Relaxed structures: Fm-3m VN(100) on Fm-3m Pt(100)

8 cells of VN(100) on 9 of Pt(100), with [010] along [011]; the film is strained by +1.8% and +1.8% in the plane and −0.8% along its normal. The learned potential PET-MAD placed the film on the substrate, for up to three pairs of terminations. DFT then relaxed up to 6 Å on each side of the interface, with the rest of the substrate held and the rest of the film rigid, and the same atoms of each slab alone.

The interface (48 N, 54 Pt and 48 V atoms), relaxed in r2SCAN+rVV10:
150
Lattice="8.3482 0 0 0 8.3482 0 0 0 35.84" pbc="T T F"
Pt 1.392 1.393 6.806
Pt 4.175 1.393 6.806
Pt 6.957 1.393 6.806
Pt 1.392 4.176 6.806
Pt 4.175 4.176 6.806
Pt 6.957 4.176 6.806
Pt 1.392 6.959 6.806
Pt 4.175 6.959 6.806
Pt 6.957 6.959 6.806
Pt 0 0 8.718
Pt 2.783 0 8.718
Pt 5.565 0 8.718
Pt 0 2.783 8.718
Pt 2.783 2.783 8.718
Pt 5.565 2.783 8.718
Pt 0 5.565 8.718
Pt 2.783 5.565 8.718
Pt 5.565 5.565 8.718
Pt 1.39 1.391 10.679
Pt 4.173 1.391 10.679
Pt 6.956 1.391 10.679
Pt 1.39 4.174 10.679
Pt 4.173 4.174 10.679
Pt 6.956 4.174 10.679
Pt 1.39 6.957 10.679
Pt 4.173 6.957 10.679
Pt 6.956 6.957 10.679
Pt 2.791 0.002 12.614
Pt 5.572 0.005 12.62
Pt 0.003 2.788 12.616
Pt 2.795 2.788 12.616
Pt 5.574 2.787 12.624
Pt 2.782 5.571 12.62
Pt 5.564 5.572 12.616
Pt 8.346 5.569 12.621
Pt 0.002 8.347 12.619
Pt 1.413 1.392 14.503
Pt 4.257 1.395 14.611
Pt 6.927 1.39 14.63
Pt 1.401 4.231 14.61
Pt 4.156 4.171 14.572
Pt 6.978 4.167 14.574
Pt 1.402 6.905 14.616
Pt 4.152 6.993 14.578
Pt 6.968 6.988 14.577
Pt 5.533 5.59 16.425
Pt 0.07 0.002 16.497
Pt 2.801 0.058 16.513
Pt 0.065 2.778 16.486
Pt 2.813 2.76 16.504
Pt 5.596 2.842 16.711
Pt 8.285 5.572 16.721
Pt 2.793 5.568 16.754
Pt 5.59 8.317 16.787
V 1.378 1.411 18.404
N 5.494 3.579 18.833
N 3.31 5.626 18.846
N 7.519 5.63 18.814
N 5.444 7.765 18.844
V 7.542 3.349 18.927
V 3.082 3.658 18.922
V 5.652 5.505 18.934
V 3.197 7.574 18.934
V 7.429 7.974 18.904
N 3.284 1.512 19.034
V 5.51 1.503 18.956
N 7.609 1.47 18.953
N 1.238 3.48 19.004
V 1.253 5.761 18.957
N 1.24 7.778 18.998
N 1.211 1.438 20.92
V 7.454 1.437 20.949
N 5.393 1.504 20.891
N 7.565 3.536 20.923
N 3.383 3.604 20.895
N 1.216 5.624 20.887
N 5.368 5.694 20.889
N 3.371 7.741 20.886
N 7.518 7.707 20.886
V 3.191 1.585 20.956
V 1.349 3.397 21.003
V 5.55 3.659 20.976
V 7.422 5.554 20.956
V 1.329 7.699 20.989
V 3.245 5.685 21.056
V 5.505 7.805 21.059
V 5.556 1.298 22.879
V 3.183 3.373 22.926
N 5.329 3.455 22.942
V 5.57 5.473 22.919
V 1.378 5.808 22.892
N 7.583 5.755 22.931
V 3.191 7.58 22.895
V 7.355 7.879 22.928
N 3.416 1.359 22.954
V 1.405 1.64 22.976
N 7.573 1.556 22.962
N 1.163 3.657 22.966
V 7.348 3.736 22.956
N 3.415 5.545 22.974
N 5.329 7.613 22.971
N 1.164 7.832 22.982
N 1.243 1.465 24.927
V 3.33 1.465 24.927
N 5.417 1.465 24.927
V 7.504 1.465 24.927
V 1.243 3.552 24.927
N 3.33 3.552 24.927
V 5.417 3.552 24.927
N 7.504 3.552 24.927
N 1.243 5.639 24.927
V 3.33 5.639 24.927
N 5.417 5.639 24.927
V 7.504 5.639 24.927
V 1.243 7.726 24.927
N 3.33 7.726 24.927
V 5.417 7.726 24.927
N 7.504 7.726 24.927
V 1.253 1.465 27.035
N 3.34 1.466 26.95
V 5.428 1.465 27.035
N 7.514 1.466 26.95
N 1.253 3.553 26.95
V 3.341 3.552 27.035
N 5.427 3.553 26.95
V 7.515 3.552 27.035
V 1.253 5.639 27.035
N 3.34 5.64 26.95
V 5.428 5.639 27.035
N 7.514 5.64 26.95
N 1.253 7.727 26.95
V 3.341 7.726 27.035
N 5.427 7.727 26.95
V 7.515 7.726 27.035
V 3.332 1.466 28.834
V 7.506 1.466 28.834
V 1.244 3.553 28.834
V 5.419 3.553 28.834
V 3.332 5.64 28.834
V 7.506 5.64 28.834
V 1.244 7.727 28.834
V 5.419 7.727 28.834
N 1.249 1.468 29.062
N 5.423 1.468 29.062
N 3.336 3.554 29.062
N 7.51 3.554 29.062
N 1.249 5.642 29.062
N 5.423 5.642 29.062
N 3.336 7.729 29.062
N 7.51 7.729 29.062

The strained slab of Fm-3m VN(100) alone (48 N and 48 V atoms), relaxed in r2SCAN+rVV10:
96
Lattice="8.3482 0 0 0 8.3482 0 0 0 24" pbc="T T F"
N 3.355 1.447 6.837
N 7.556 1.524 6.801
N 5.368 3.546 6.773
N 1.192 7.74 6.767
N 7.487 5.595 6.947
N 3.336 5.727 6.935
N 1.34 3.545 6.969
N 5.505 7.795 6.968
V 1.284 1.39 7.085
V 5.533 1.539 7.092
V 3.314 3.404 7.101
V 7.365 3.556 7.104
V 5.471 5.518 7.119
V 1.344 5.779 7.119
V 3.192 7.795 7.108
V 7.492 7.878 7.103
V 7.409 1.36 8.899
V 3.231 1.601 8.932
V 5.543 3.677 8.873
V 1.37 7.647 8.873
N 1.185 1.395 8.95
N 5.363 1.573 8.959
V 1.409 3.431 9.04
N 7.602 3.489 8.966
N 3.434 3.653 8.968
N 1.22 5.583 8.984
N 5.393 5.739 8.983
N 7.606 7.656 8.97
N 3.425 7.827 8.974
V 5.581 7.888 9.049
V 7.418 5.529 9.074
V 3.255 5.78 9.054
N 1.228 7.808 10.946
N 3.41 1.422 10.967
V 5.556 1.365 10.992
N 7.582 1.545 10.956
V 1.381 1.599 10.983
V 3.243 3.454 10.989
N 5.408 3.514 10.951
N 1.211 3.651 11.008
V 7.434 3.704 10.984
V 5.608 5.529 10.991
N 3.46 5.568 11.014
N 7.637 5.746 11.023
V 1.433 5.798 10.997
V 3.247 7.603 10.994
N 5.379 7.664 11.011
V 7.413 7.869 10.986
N 1.278 1.483 12.976
V 3.365 1.483 12.976
N 5.452 1.483 12.976
V 7.539 1.483 12.976
V 1.278 3.57 12.976
N 3.365 3.57 12.976
V 5.452 3.57 12.976
N 7.539 3.57 12.976
N 1.278 5.657 12.976
V 3.365 5.657 12.976
N 5.452 5.657 12.976
V 7.539 5.657 12.976
V 1.278 7.745 12.976
N 3.365 7.745 12.976
V 5.452 7.745 12.976
N 7.539 7.745 12.976
N 3.375 1.484 14.998
N 7.549 1.484 14.998
N 1.288 3.571 14.998
N 5.462 3.571 14.998
N 3.375 5.658 14.998
N 7.549 5.658 14.998
N 1.288 7.745 14.998
N 5.462 7.745 14.998
V 1.288 1.483 15.084
V 5.462 1.483 15.084
V 3.375 3.57 15.084
V 7.549 3.57 15.084
V 1.288 5.657 15.084
V 5.462 5.657 15.084
V 3.375 7.744 15.084
V 7.549 7.744 15.084
V 3.366 1.484 16.882
V 7.54 1.484 16.882
V 1.279 3.571 16.882
V 5.453 3.571 16.882
V 3.366 5.658 16.882
V 7.54 5.658 16.882
V 1.279 7.745 16.882
V 5.453 7.745 16.882
N 1.283 1.486 17.11
N 5.457 1.486 17.11
N 3.37 3.572 17.11
N 7.545 3.572 17.11
N 1.283 5.66 17.11
N 5.457 5.66 17.11
N 3.37 7.747 17.11
N 7.545 7.747 17.11
